Relaxed structures from a DFT study of an adlayer of PF3 on Rh(211)

They can include metastable forms and reference structures, such as a clean host or a free molecule. Learned potentials proposed many of the starting structures, and made any amorphous part.

A slab (F18P6Rh72), relaxed in rev-vdW-DF2 with the first 36 atoms held:
96
Lattice="10.4379 0 0 -2.0876 10.227 0 0 0 25" pbc="T T F"
Rh 9.394 0.852 6
Rh 7.307 2.557 6
Rh 5.219 4.261 6
Rh 3.131 5.966 6
Rh 1.044 7.67 6
Rh -1.044 9.375 6
Rh 3.479 0 6.778
Rh 1.392 1.704 6.778
Rh -0.696 3.409 6.778
Rh 7.654 5.114 6.778
Rh 5.567 6.818 6.778
Rh 3.479 8.523 6.778
Rh 5.915 0.852 7.556
Rh 3.827 2.557 7.556
Rh 1.74 4.261 7.556
Rh -0.348 5.966 7.556
Rh 8.002 7.67 7.556
Rh 5.915 9.375 7.556
Rh 0 0 8.334
Rh 8.35 1.704 8.334
Rh 6.263 3.409 8.334
Rh 4.175 5.114 8.334
Rh 2.088 6.818 8.334
Rh 0 8.523 8.334
Rh 2.436 0.852 9.112
Rh 0.348 2.557 9.112
Rh 8.698 4.261 9.112
Rh 6.611 5.966 9.112
Rh 4.523 7.67 9.112
Rh 2.436 9.375 9.112
Rh 6.959 0 9.89
Rh 4.871 1.704 9.89
Rh 2.783 3.409 9.89
Rh 0.696 5.114 9.89
Rh -1.392 6.818 9.89
Rh 6.959 8.523 9.89
Rh 1.042 7.664 10.632
Rh -1.05 9.371 10.631
Rh 9.374 0.835 10.663
Rh 7.293 2.547 10.656
Rh 5.214 4.247 10.659
Rh 3.124 5.944 10.662
Rh 1.375 1.698 11.395
Rh 9.728 3.396 11.406
Rh 5.561 6.801 11.419
Rh 3.478 8.501 11.404
Rh 1.375 10.207 11.402
Rh 7.642 5.09 11.467
Rh 5.914 0.857 12.202
Rh 3.827 2.562 12.201
Rh 1.735 4.265 12.214
Rh -0.359 5.969 12.187
Rh 7.995 7.662 12.19
Rh 5.908 9.373 12.244
Rh 8.344 1.689 13.005
Rh 6.248 3.389 13
Rh 4.167 5.114 13.02
Rh 2.08 6.823 13.004
Rh -0.009 8.523 12.998
Rh -2.085 10.219 12.998
Rh 2.415 0.832 13.681
Rh 0.36 2.534 13.675
Rh 4.497 7.656 13.692
Rh 2.415 9.354 13.675
Rh 8.703 4.21 13.869
Rh 6.581 5.94 13.873
Rh 4.824 1.654 14.42
Rh 9.044 6.818 14.419
Rh 2.737 3.334 14.521
Rh 0.748 5.183 14.518
Rh 7.014 8.588 14.527
Rh 4.781 10.144 14.565
P 8.801 3.312 15.826
P 6.046 5.681 15.934
F 9.473 1.903 16.093
P 1.093 6.516 16.192
F 0.664 8.039 16.209
F 5.274 4.389 16.404
P 7.969 9.066 16.415
F -1.191 9.988 16.395
F 7.429 2.979 16.514
F 2.596 6.767 16.591
P 4.08 10.048 16.631
P 2.656 3.025 16.662
F 5.137 6.714 16.68
F 2.543 9.776 16.875
F 9.456 4.053 17.05
F 7.194 5.634 17.014
F 3.757 2.123 17.348
F 1.4 2.341 17.312
F 8.525 7.949 17.386
F 7.165 9.863 17.514
F 6.333 1.028 17.625
F 0.55 6.145 17.621
F 4.615 8.944 17.612
F 2.764 4.245 17.653

A slab (F18P6Rh72), relaxed in rev-vdW-DF2 with the first 36 atoms held:
96
Lattice="10.4379 0 0 -2.0876 10.227 0 0 0 25" pbc="T T F"
Rh 9.394 0.852 6
Rh 7.307 2.557 6
Rh 5.219 4.261 6
Rh 3.131 5.966 6
Rh 1.044 7.67 6
Rh -1.044 9.375 6
Rh 3.479 0 6.778
Rh 1.392 1.704 6.778
Rh -0.696 3.409 6.778
Rh 7.654 5.114 6.778
Rh 5.567 6.818 6.778
Rh 3.479 8.523 6.778
Rh 5.915 0.852 7.556
Rh 3.827 2.557 7.556
Rh 1.74 4.261 7.556
Rh -0.348 5.966 7.556
Rh 8.002 7.67 7.556
Rh 5.915 9.375 7.556
Rh 0 0 8.334
Rh 8.35 1.704 8.334
Rh 6.263 3.409 8.334
Rh 4.175 5.114 8.334
Rh 2.088 6.818 8.334
Rh 0 8.523 8.334
Rh 2.436 0.852 9.112
Rh 0.348 2.557 9.112
Rh 8.698 4.261 9.112
Rh 6.611 5.966 9.112
Rh 4.523 7.67 9.112
Rh 2.436 9.375 9.112
Rh 6.959 0 9.89
Rh 4.871 1.704 9.89
Rh 2.783 3.409 9.89
Rh 0.696 5.114 9.89
Rh -1.392 6.818 9.89
Rh 6.959 8.523 9.89
Rh 7.295 2.537 10.646
Rh 5.201 4.242 10.648
Rh 3.116 5.945 10.648
Rh 1.026 7.654 10.646
Rh 9.383 0.831 10.657
Rh -1.062 9.36 10.657
Rh 1.377 1.686 11.413
Rh 9.735 3.396 11.399
Rh 7.646 5.099 11.4
Rh 5.555 6.803 11.403
Rh 3.467 8.511 11.4
Rh 1.38 10.217 11.399
Rh 5.925 0.858 12.214
Rh 3.831 2.564 12.218
Rh 1.746 4.266 12.219
Rh -0.344 5.977 12.214
Rh 8.013 7.675 12.206
Rh 5.917 9.386 12.206
Rh 8.36 1.722 12.999
Rh 6.263 3.404 12.991
Rh 4.184 5.125 13.005
Rh 2.082 6.817 12.991
Rh 0.016 8.535 12.999
Rh 0.004 0.004 13.12
Rh 2.463 0.84 13.692
Rh 0.331 2.581 13.693
Rh 8.697 4.25 13.686
Rh 6.594 5.94 13.685
Rh 4.501 7.648 13.685
Rh 2.425 9.37 13.686
Rh 4.905 1.739 14.52
Rh 0.722 5.153 14.52
Rh 8.978 6.742 14.548
Rh 6.916 8.47 14.454
Rh 4.809 10.145 14.548
Rh 2.724 3.336 14.555
P 8.121 9.944 15.61
F 9.878 1.236 15.979
P 5.927 2.931 16.016
P 1.691 6.382 16.021
F -0.762 9.925 15.978
F 7.499 2.967 16.177
F 5.659 4.478 16.199
F 3.261 6.426 16.201
F 1.412 7.929 16.186
P 2.416 2.944 16.666
P 8.615 6.396 16.657
P 4.545 9.717 16.656
F 7.706 9.433 17.083
F 7.161 6.52 17.242
F 4.955 8.316 17.238
F 2.813 1.553 17.282
F 0.975 3.046 17.289
F 8.973 4.997 17.283
F 3.103 9.79 17.284
F 5.603 2.517 17.506
F 1.352 5.977 17.51
F 7.378 0.394 17.703
F 3.167 3.864 17.701
F -1.081 7.304 17.703

A slab (F18P6Rh72), relaxed in rev-vdW-DF2 with the first 36 atoms held:
96
Lattice="10.4379 0 0 -2.0876 10.227 0 0 0 25" pbc="T T F"
Rh 9.394 0.852 6
Rh 7.307 2.557 6
Rh 5.219 4.261 6
Rh 3.131 5.966 6
Rh 1.044 7.67 6
Rh -1.044 9.375 6
Rh 3.479 0 6.778
Rh 1.392 1.704 6.778
Rh -0.696 3.409 6.778
Rh 7.654 5.114 6.778
Rh 5.567 6.818 6.778
Rh 3.479 8.523 6.778
Rh 5.915 0.852 7.556
Rh 3.827 2.557 7.556
Rh 1.74 4.261 7.556
Rh -0.348 5.966 7.556
Rh 8.002 7.67 7.556
Rh 5.915 9.375 7.556
Rh 0 0 8.334
Rh 8.35 1.704 8.334
Rh 6.263 3.409 8.334
Rh 4.175 5.114 8.334
Rh 2.088 6.818 8.334
Rh 0 8.523 8.334
Rh 2.436 0.852 9.112
Rh 0.348 2.557 9.112
Rh 8.698 4.261 9.112
Rh 6.611 5.966 9.112
Rh 4.523 7.67 9.112
Rh 2.436 9.375 9.112
Rh 6.959 0 9.89
Rh 4.871 1.704 9.89
Rh 2.783 3.409 9.89
Rh 0.696 5.114 9.89
Rh -1.392 6.818 9.89
Rh 6.959 8.523 9.89
Rh 9.392 0.845 10.66
Rh 7.299 2.553 10.66
Rh 5.217 4.253 10.66
Rh 3.124 5.962 10.66
Rh 1.042 7.662 10.66
Rh -1.051 9.371 10.66
Rh 1.373 1.682 11.415
Rh 9.725 3.389 11.393
Rh 7.636 5.091 11.415
Rh 5.55 6.798 11.393
Rh 3.46 8.5 11.415
Rh 1.375 10.207 11.393
Rh 5.916 0.85 12.2
Rh 3.824 2.557 12.2
Rh 1.74 4.259 12.2
Rh -0.351 5.966 12.2
Rh 8.003 7.668 12.2
Rh 5.912 9.375 12.2
Rh 8.345 1.698 12.995
Rh 4.17 5.107 12.994
Rh -0.006 8.517 12.995
Rh 6.237 3.379 13.134
Rh 2.062 6.788 13.134
Rh 8.325 10.197 13.134
Rh 2.421 0.832 13.743
Rh 0.33 2.54 13.742
Rh 8.684 4.241 13.743
Rh 6.593 5.949 13.742
Rh 4.509 7.65 13.743
Rh 2.418 9.358 13.742
Rh 6.965 0.008 14.426
Rh 2.79 3.417 14.426
Rh -1.386 6.826 14.426
Rh 4.801 1.62 14.54
Rh 0.626 5.029 14.54
Rh 6.889 8.438 14.54
P 0.733 0.902 15.405
P 6.994 4.31 15.404
P 2.819 7.719 15.405
F 9.739 1.004 16.128
F 7.377 2.928 16.128
F 5.562 4.412 16.126
F 3.202 6.337 16.129
F 1.388 7.821 16.127
F -0.972 9.747 16.13
F 1.467 1.802 16.538
F 7.729 5.21 16.537
F 3.554 8.619 16.537
P 4.615 1.392 16.701
P 0.439 4.802 16.701
P 6.703 8.211 16.7
F 3.693 0.267 17.278
F -0.483 3.677 17.278
F 5.781 7.085 17.277
F 5.905 1.092 17.543
F 4.066 2.598 17.543
F 1.73 4.502 17.543
F -0.11 6.008 17.542
F 7.994 7.911 17.542
F 6.154 9.417 17.542

A slab (F21P7Rh72), relaxed in rev-vdW-DF2 with the first 36 atoms held:
100
Lattice="10.4379 0 0 -2.0876 10.227 0 0 0 25" pbc="T T F"
Rh 9.394 0.852 6
Rh 7.307 2.557 6
Rh 5.219 4.261 6
Rh 3.131 5.966 6
Rh 1.044 7.67 6
Rh -1.044 9.375 6
Rh 3.479 0 6.778
Rh 1.392 1.704 6.778
Rh -0.696 3.409 6.778
Rh 7.654 5.114 6.778
Rh 5.567 6.818 6.778
Rh 3.479 8.523 6.778
Rh 5.915 0.852 7.556
Rh 3.827 2.557 7.556
Rh 1.74 4.261 7.556
Rh -0.348 5.966 7.556
Rh 8.002 7.67 7.556
Rh 5.915 9.375 7.556
Rh 0 0 8.334
Rh 8.35 1.704 8.334
Rh 6.263 3.409 8.334
Rh 4.175 5.114 8.334
Rh 2.088 6.818 8.334
Rh 0 8.523 8.334
Rh 2.436 0.852 9.112
Rh 0.348 2.557 9.112
Rh 8.698 4.261 9.112
Rh 6.611 5.966 9.112
Rh 4.523 7.67 9.112
Rh 2.436 9.375 9.112
Rh 6.959 0 9.89
Rh 4.871 1.704 9.89
Rh 2.783 3.409 9.89
Rh 0.696 5.114 9.89
Rh -1.392 6.818 9.89
Rh 6.959 8.523 9.89
Rh 7.301 2.54 10.645
Rh 5.208 4.257 10.636
Rh -1.052 9.366 10.641
Rh 9.374 0.836 10.666
Rh 3.115 5.944 10.671
Rh 1.033 7.652 10.652
Rh 1.363 1.692 11.374
Rh 9.724 3.385 11.398
Rh 7.628 5.094 11.389
Rh 5.551 6.814 11.419
Rh 3.474 8.498 11.382
Rh 1.387 10.206 11.398
Rh 5.929 0.852 12.211
Rh 3.841 2.569 12.187
Rh -0.351 5.965 12.197
Rh 8.006 7.677 12.2
Rh 1.734 4.254 12.258
Rh 5.934 9.355 12.291
Rh 6.266 3.408 12.973
Rh 2.084 6.822 12.974
Rh 8.339 10.224 12.994
Rh 8.328 1.678 13.123
Rh 4.158 5.084 13.099
Rh -0.019 8.515 13.071
Rh 2.44 0.876 13.665
Rh 0.342 2.519 13.675
Rh 8.657 4.268 13.659
Rh 4.499 7.681 13.739
Rh 2.464 9.361 13.71
Rh 6.602 5.961 13.757
Rh 4.89 1.742 14.418
Rh 9.001 6.752 14.42
Rh 0.583 5.012 14.55
Rh 2.703 3.298 14.561
Rh 7.043 8.502 14.643
Rh 4.845 10.196 14.784
P 0.699 9.411 15.222
P 4.703 5.859 15.261
P 8.191 1.592 15.659
F 9.791 1.632 15.846
F 7.839 3.16 15.818
F 3.219 5.873 15.911
F -0.724 9.818 15.887
F 5.202 4.522 16.026
F 0.867 8.011 15.971
F 1.461 10.218 16.407
F 5.249 6.767 16.467
P -0.093 4.997 16.631
P 2.857 2.902 16.717
P 7.764 8.31 16.801
P 4.168 9.542 16.805
F 8.836 5.307 16.992
F 3.177 8.359 17.038
F 8.002 1.412 17.248
F -1.227 7.846 17.218
F 4.24 2.418 17.286
F 1.926 1.845 17.399
F -0.029 3.655 17.449
F 7.766 9.653 17.615
F 5.609 0.382 17.747
F 2.652 4.076 17.742
F 0.608 5.928 17.675
F 5.255 9.082 17.836
F 7.075 7.376 17.853

A slab (F21P7Rh72), relaxed in rev-vdW-DF2 with the first 36 atoms held:
100
Lattice="10.4379 0 0 -2.0876 10.227 0 0 0 25" pbc="T T F"
Rh 9.394 0.852 6
Rh 7.307 2.557 6
Rh 5.219 4.261 6
Rh 3.131 5.966 6
Rh 1.044 7.67 6
Rh -1.044 9.375 6
Rh 3.479 0 6.778
Rh 1.392 1.704 6.778
Rh -0.696 3.409 6.778
Rh 7.654 5.114 6.778
Rh 5.567 6.818 6.778
Rh 3.479 8.523 6.778
Rh 5.915 0.852 7.556
Rh 3.827 2.557 7.556
Rh 1.74 4.261 7.556
Rh -0.348 5.966 7.556
Rh 8.002 7.67 7.556
Rh 5.915 9.375 7.556
Rh 0 0 8.334
Rh 8.35 1.704 8.334
Rh 6.263 3.409 8.334
Rh 4.175 5.114 8.334
Rh 2.088 6.818 8.334
Rh 0 8.523 8.334
Rh 2.436 0.852 9.112
Rh 0.348 2.557 9.112
Rh 8.698 4.261 9.112
Rh 6.611 5.966 9.112
Rh 4.523 7.67 9.112
Rh 2.436 9.375 9.112
Rh 6.959 0 9.89
Rh 4.871 1.704 9.89
Rh 2.783 3.409 9.89
Rh 0.696 5.114 9.89
Rh -1.392 6.818 9.89
Rh 6.959 8.523 9.89
Rh 9.388 0.839 10.631
Rh 7.287 2.537 10.637
Rh 3.12 5.953 10.638
Rh 5.199 4.245 10.651
Rh 1.032 7.656 10.655
Rh -1.057 9.352 10.662
Rh 1.382 1.685 11.388
Rh 9.717 3.388 11.393
Rh 7.633 5.119 11.382
Rh 5.563 6.814 11.416
Rh 3.479 8.495 11.427
Rh 1.381 10.211 11.397
Rh 5.903 0.854 12.212
Rh 1.735 4.26 12.186
Rh -0.345 5.978 12.201
Rh 5.919 9.364 12.23
Rh 3.808 2.561 12.26
Rh 7.992 7.681 12.275
Rh 10.429 0.011 12.983
Rh 8.332 1.726 13.045
Rh 6.245 3.439 12.956
Rh 4.164 5.088 12.974
Rh 2.094 6.825 12.977
Rh -0.031 8.502 13.097
Rh 8.7 4.312 13.637
Rh 2.414 0.855 13.671
Rh 0.336 2.566 13.661
Rh 6.629 5.959 13.698
Rh 2.449 9.35 13.675
Rh 4.521 7.594 13.885
Rh 0.703 5.097 14.402
Rh 4.868 10.211 14.476
Rh 4.793 1.614 14.567
Rh 2.696 3.348 14.56
Rh 6.988 8.575 14.64
Rh -1.365 6.761 14.774
P 7.97 1.72 15.431
F 7.314 3.186 15.599
P -0.147 8.469 15.576
F -0.46 10.069 15.692
F 9.537 1.945 15.759
P 4.263 6.618 15.784
F 1.461 8.555 15.798
F 4.773 5.133 16.012
F 2.806 6.445 16.354
P 2.085 3.505 16.65
P 4.725 1.093 16.682
P 8.725 5.649 16.656
F 9.244 4.17 16.804
P 7.015 8.984 16.817
F 7.713 1.459 16.993
F 7.249 5.384 17.128
F 4.87 7.167 17.125
F 1.229 4.721 17.201
F -0.328 8.349 17.165
F 3.328 9.989 17.167
F 1.211 2.366 17.277
F 7.955 10.13 17.333
F 3.353 0.831 17.407
F 5.335 2.082 17.734
F 5.754 9.365 17.662
F 3.195 3.608 17.763
F 7.502 7.867 17.815
F -1.1 6.128 18.015

A slab (F21P7Rh72), relaxed in rev-vdW-DF2 with the first 36 atoms held:
100
Lattice="10.4379 0 0 -2.0876 10.227 0 0 0 25" pbc="T T F"
Rh 9.394 0.852 6
Rh 7.307 2.557 6
Rh 5.219 4.261 6
Rh 3.131 5.966 6
Rh 1.044 7.67 6
Rh -1.044 9.375 6
Rh 3.479 0 6.778
Rh 1.392 1.704 6.778
Rh -0.696 3.409 6.778
Rh 7.654 5.114 6.778
Rh 5.567 6.818 6.778
Rh 3.479 8.523 6.778
Rh 5.915 0.852 7.556
Rh 3.827 2.557 7.556
Rh 1.74 4.261 7.556
Rh -0.348 5.966 7.556
Rh 8.002 7.67 7.556
Rh 5.915 9.375 7.556
Rh 0 0 8.334
Rh 8.35 1.704 8.334
Rh 6.263 3.409 8.334
Rh 4.175 5.114 8.334
Rh 2.088 6.818 8.334
Rh 0 8.523 8.334
Rh 2.436 0.852 9.112
Rh 0.348 2.557 9.112
Rh 8.698 4.261 9.112
Rh 6.611 5.966 9.112
Rh 4.523 7.67 9.112
Rh 2.436 9.375 9.112
Rh 6.959 0 9.89
Rh 4.871 1.704 9.89
Rh 2.783 3.409 9.89
Rh 0.696 5.114 9.89
Rh -1.392 6.818 9.89
Rh 6.959 8.523 9.89
Rh 9.387 0.843 10.634
Rh 7.286 2.54 10.647
Rh 1.032 7.647 10.646
Rh -1.052 9.366 10.634
Rh 5.194 4.243 10.664
Rh 3.119 5.937 10.664
Rh 1.386 1.698 11.398
Rh 9.728 3.393 11.394
Rh 7.631 5.103 11.388
Rh 5.557 6.806 11.405
Rh 3.473 8.498 11.388
Rh 1.378 10.21 11.395
Rh 5.917 0.858 12.201
Rh -0.343 5.969 12.201
Rh 7.993 7.69 12.213
Rh 5.936 9.369 12.213
Rh 3.832 2.553 12.279
Rh 1.735 4.265 12.279
Rh 0.005 0.006 12.975
Rh 6.265 3.42 12.971
Rh 2.098 6.823 12.97
Rh 8.35 1.714 13.055
Rh 4.148 5.081 13.11
Rh 0.009 8.524 13.054
Rh 2.425 0.839 13.674
Rh 0.337 2.544 13.674
Rh 8.662 4.292 13.654
Rh 6.603 5.969 13.747
Rh 4.528 7.663 13.747
Rh 2.473 9.345 13.655
Rh 9.033 6.832 14.47
Rh 4.887 10.217 14.469
Rh 4.8 1.558 14.626
Rh 2.697 3.303 14.567
Rh 0.565 5.014 14.627
Rh 7.004 8.579 14.614
P 4.799 5.882 15.307
P 8.243 1.535 15.473
P -0.144 8.384 15.471
F 9.843 1.666 15.729
F -0.335 9.978 15.729
F 7.762 3.031 15.804
F 1.419 8.215 15.803
F 5.195 4.463 15.98
F 3.328 5.981 15.98
P 4.96 0.609 16.61
P -0.399 4.981 16.61
F 5.428 6.657 16.576
F 8.5 5.33 16.74
F 3.525 9.399 16.739
P 2.574 3.153 16.75
P 7.068 8.658 16.861
F 8.061 1.125 17.008
F -0.51 8.122 17.006
F 3.656 0.251 17.413
F 1.661 2.034 17.356
F -0.487 3.63 17.413
F 7.981 9.774 17.483
F 3.855 2.919 17.637
F 2.086 4.36 17.637
F 7.584 7.451 17.712
F 5.784 8.922 17.715
F 5.732 1.297 17.784
F 0.12 5.874 17.785

A slab (F21P7Rh72), relaxed in rev-vdW-DF2 with the first 36 atoms held:
100
Lattice="10.4379 0 0 -2.0876 10.227 0 0 0 25" pbc="T T F"
Rh 9.394 0.852 6
Rh 7.307 2.557 6
Rh 5.219 4.261 6
Rh 3.131 5.966 6
Rh 1.044 7.67 6
Rh -1.044 9.375 6
Rh 3.479 0 6.778
Rh 1.392 1.704 6.778
Rh -0.696 3.409 6.778
Rh 7.654 5.114 6.778
Rh 5.567 6.818 6.778
Rh 3.479 8.523 6.778
Rh 5.915 0.852 7.556
Rh 3.827 2.557 7.556
Rh 1.74 4.261 7.556
Rh -0.348 5.966 7.556
Rh 8.002 7.67 7.556
Rh 5.915 9.375 7.556
Rh 0 0 8.334
Rh 8.35 1.704 8.334
Rh 6.263 3.409 8.334
Rh 4.175 5.114 8.334
Rh 2.088 6.818 8.334
Rh 0 8.523 8.334
Rh 2.436 0.852 9.112
Rh 0.348 2.557 9.112
Rh 8.698 4.261 9.112
Rh 6.611 5.966 9.112
Rh 4.523 7.67 9.112
Rh 2.436 9.375 9.112
Rh 6.959 0 9.89
Rh 4.871 1.704 9.89
Rh 2.783 3.409 9.89
Rh 0.696 5.114 9.89
Rh -1.392 6.818 9.89
Rh 6.959 8.523 9.89
Rh 9.387 0.837 10.635
Rh 7.295 2.544 10.633
Rh 5.196 4.246 10.65
Rh 3.12 5.96 10.646
Rh 1.041 7.66 10.65
Rh -1.055 9.356 10.655
Rh 1.387 1.687 11.403
Rh 9.719 3.386 11.387
Rh 7.633 5.115 11.368
Rh 5.553 6.815 11.408
Rh 1.389 10.213 11.412
Rh 3.476 8.507 11.457
Rh 5.893 0.847 12.243
Rh 1.741 4.266 12.184
Rh -0.346 5.978 12.193
Rh 8.01 7.666 12.245
Rh 5.924 9.368 12.23
Rh 3.819 2.558 12.261
Rh 0.014 0.001 13.008
Rh 8.345 1.727 13.047
Rh 6.231 3.42 12.96
Rh 4.175 5.098 12.995
Rh 2.086 6.814 12.971
Rh -0.03 8.513 12.999
Rh 0.368 2.543 13.648
Rh 8.678 4.3 13.609
Rh 2.413 0.844 13.691
Rh 6.601 5.946 13.671
Rh 4.526 7.625 13.859
Rh 2.398 9.327 13.87
Rh 0.658 5.101 14.38
Rh 6.99 0.026 14.504
Rh 4.835 1.675 14.614
Rh 2.727 3.37 14.555
Rh 7.056 8.593 14.571
Rh 8.92 6.641 14.671
P 8.033 1.862 15.372
F 7.225 3.232 15.626
F 9.526 2.49 15.686
P 4.466 6.789 15.835
P 1.489 8.906 15.759
F 0.751 7.549 16.08
F 5.211 5.443 16.199
F 0.346 9.864 16.28
F 3.048 6.364 16.39
P 2.051 3.645 16.6
P 7.644 9.252 16.56
F -0.052 0.444 16.657
P 4.924 1.716 16.817
P 8.709 5.931 16.769
F 7.967 1.462 16.923
F 0.976 4.798 16.888
F 4.888 7.612 17.101
F 2.35 8.893 17.077
F 8.726 4.415 17.168
F 1.267 2.519 17.353
F -1.656 8.556 17.408
F 5.452 3.009 17.533
F 7.365 6.298 17.512
F 5.786 0.674 17.618
F 3.62 1.495 17.677
F 6.621 9.358 17.745
F 3.018 4.075 17.766
F -0.722 6.378 17.889

A slab (F24P8Rh72), relaxed in rev-vdW-DF2 with the first 36 atoms held:
104
Lattice="10.4379 0 0 -2.0876 10.227 0 0 0 25" pbc="T T F"
Rh 9.394 0.852 6
Rh 7.307 2.557 6
Rh 5.219 4.261 6
Rh 3.131 5.966 6
Rh 1.044 7.67 6
Rh -1.044 9.375 6
Rh 3.479 0 6.778
Rh 1.392 1.704 6.778
Rh -0.696 3.409 6.778
Rh 7.654 5.114 6.778
Rh 5.567 6.818 6.778
Rh 3.479 8.523 6.778
Rh 5.915 0.852 7.556
Rh 3.827 2.557 7.556
Rh 1.74 4.261 7.556
Rh -0.348 5.966 7.556
Rh 8.002 7.67 7.556
Rh 5.915 9.375 7.556
Rh 0 0 8.334
Rh 8.35 1.704 8.334
Rh 6.263 3.409 8.334
Rh 4.175 5.114 8.334
Rh 2.088 6.818 8.334
Rh 0 8.523 8.334
Rh 2.436 0.852 9.112
Rh 0.348 2.557 9.112
Rh 8.698 4.261 9.112
Rh 6.611 5.966 9.112
Rh 4.523 7.67 9.112
Rh 2.436 9.375 9.112
Rh 6.959 0 9.89
Rh 4.871 1.704 9.89
Rh 2.783 3.409 9.89
Rh 0.696 5.114 9.89
Rh -1.392 6.818 9.89
Rh 6.959 8.523 9.89
Rh 9.384 0.852 10.639
Rh 5.222 4.254 10.636
Rh 3.121 5.966 10.639
Rh -1.041 9.367 10.636
Rh 7.3 2.545 10.653
Rh 1.037 7.659 10.653
Rh 1.378 1.694 11.397
Rh 9.717 3.403 11.407
Rh 7.658 5.082 11.402
Rh 5.553 6.808 11.397
Rh 3.454 8.517 11.407
Rh 1.395 10.196 11.402
Rh 3.839 2.568 12.187
Rh 1.729 4.273 12.202
Rh 8.014 7.682 12.188
Rh 5.904 9.386 12.202
Rh 5.894 0.838 12.324
Rh -0.369 5.952 12.324
Rh 8.328 1.684 12.985
Rh 6.258 3.381 12.975
Rh 4.177 5.1 13.022
Rh 2.065 6.798 12.985
Rh -0.005 8.494 12.975
Rh 8.352 10.213 13.022
Rh 2.466 0.864 13.678
Rh 0.338 2.552 13.72
Rh 6.641 5.978 13.678
Rh 4.513 7.666 13.72
Rh 8.668 4.218 13.854
Rh 2.405 9.332 13.854
Rh 2.766 3.413 14.396
Rh 6.941 8.527 14.397
Rh 4.773 1.687 14.667
Rh 0.674 5.007 14.682
Rh 8.949 6.8 14.667
Rh 4.849 10.12 14.681
P 0.755 0.806 15.203
P 4.93 5.919 15.203
P 8.238 3.559 15.831
F 5.4 4.493 15.819
P 1.975 8.672 15.831
F -0.862 9.607 15.819
F 9.752 0.702 15.896
F 3.489 5.815 15.896
F 7.217 2.367 15.975
F 0.955 7.48 15.975
F 1.387 1.593 16.454
F 5.561 6.705 16.455
P 4.316 2.288 16.832
F 9.343 2.959 16.767
P 8.492 7.402 16.832
F 3.081 8.072 16.767
F 7.598 4.469 16.917
F 1.336 9.582 16.917
F 3.394 3.57 16.978
P 0.846 4.882 16.956
F 7.57 8.684 16.979
P 5.022 9.995 16.956
F 5.808 0.227 17.738
F 8.105 0.697 17.739
F -0.455 5.341 17.738
F 1.842 5.811 17.74
F 5.478 2.805 17.758
F 1.078 3.605 17.829
F -0.784 7.919 17.759
F 5.254 8.719 17.829
F 3.563 1.479 17.941
F 7.738 6.593 17.94

A slab (F24P8Rh72), relaxed in rev-vdW-DF2 with the first 36 atoms held:
104
Lattice="10.4379 0 0 -2.0876 10.227 0 0 0 25" pbc="T T F"
Rh 9.394 0.852 6
Rh 7.307 2.557 6
Rh 5.219 4.261 6
Rh 3.131 5.966 6
Rh 1.044 7.67 6
Rh -1.044 9.375 6
Rh 3.479 0 6.778
Rh 1.392 1.704 6.778
Rh -0.696 3.409 6.778
Rh 7.654 5.114 6.778
Rh 5.567 6.818 6.778
Rh 3.479 8.523 6.778
Rh 5.915 0.852 7.556
Rh 3.827 2.557 7.556
Rh 1.74 4.261 7.556
Rh -0.348 5.966 7.556
Rh 8.002 7.67 7.556
Rh 5.915 9.375 7.556
Rh 0 0 8.334
Rh 8.35 1.704 8.334
Rh 6.263 3.409 8.334
Rh 4.175 5.114 8.334
Rh 2.088 6.818 8.334
Rh 0 8.523 8.334
Rh 2.436 0.852 9.112
Rh 0.348 2.557 9.112
Rh 8.698 4.261 9.112
Rh 6.611 5.966 9.112
Rh 4.523 7.67 9.112
Rh 2.436 9.375 9.112
Rh 6.959 0 9.89
Rh 4.871 1.704 9.89
Rh 2.783 3.409 9.89
Rh 0.696 5.114 9.89
Rh -1.392 6.818 9.89
Rh 6.959 8.523 9.89
Rh 9.39 0.834 10.635
Rh 7.294 2.564 10.633
Rh 3.127 5.948 10.635
Rh 1.031 7.678 10.633
Rh 5.22 4.249 10.665
Rh -1.043 9.363 10.665
Rh 1.391 1.686 11.398
Rh 9.732 3.396 11.388
Rh 7.644 5.103 11.449
Rh 5.566 6.799 11.398
Rh 3.469 8.509 11.388
Rh 1.381 10.216 11.448
Rh 5.881 0.869 12.206
Rh 1.75 4.264 12.185
Rh -0.381 5.983 12.205
Rh 5.925 9.378 12.185
Rh 3.815 2.549 12.308
Rh 7.99 7.663 12.308
Rh 8.355 1.697 12.926
Rh 2.093 6.811 12.926
Rh 6.242 3.379 13.02
Rh 4.156 5.105 13.005
Rh -0.021 8.492 13.02
Rh 8.331 10.219 13.005
Rh 0.349 2.569 13.647
Rh 4.525 7.683 13.647
Rh 2.416 0.822 13.819
Rh 8.693 4.214 13.811
Rh 6.591 5.935 13.819
Rh 2.429 9.328 13.814
Rh 6.942 0.006 14.365
Rh 0.679 5.12 14.365
Rh 2.723 3.421 14.638
Rh 6.899 8.534 14.637
Rh 4.883 1.669 14.687
Rh -1.38 6.783 14.686
P 1.557 0.564 15.74
P 8.576 3.317 15.732
P 5.731 5.678 15.74
P 2.312 8.431 15.735
F 8.257 1.781 15.865
F 1.993 6.895 15.866
F 0.262 1.371 16.103
F 4.436 6.484 16.102
F 5.144 4.28 16.159
F -1.117 9.393 16.159
F 7.438 3.822 16.666
P 2.203 4.026 16.719
F 1.177 8.935 16.672
P 6.379 9.139 16.718
F 9.666 3.329 16.849
F 0.933 4.989 16.818
F 3.405 8.442 16.849
F 5.109 10.103 16.817
P 5.062 1.652 16.942
P -1.202 6.764 16.942
F 2.292 0.853 17.094
F 6.465 5.965 17.095
F 3.11 4.935 17.628
F 7.285 10.048 17.628
F 6.378 2.004 17.727
F 0.113 7.116 17.727
F 4.738 0.374 17.797
F 4.16 2.625 17.804
F 8.911 5.487 17.797
F 8.334 7.738 17.803
F 1.676 3.083 17.862
F 5.851 8.198 17.861
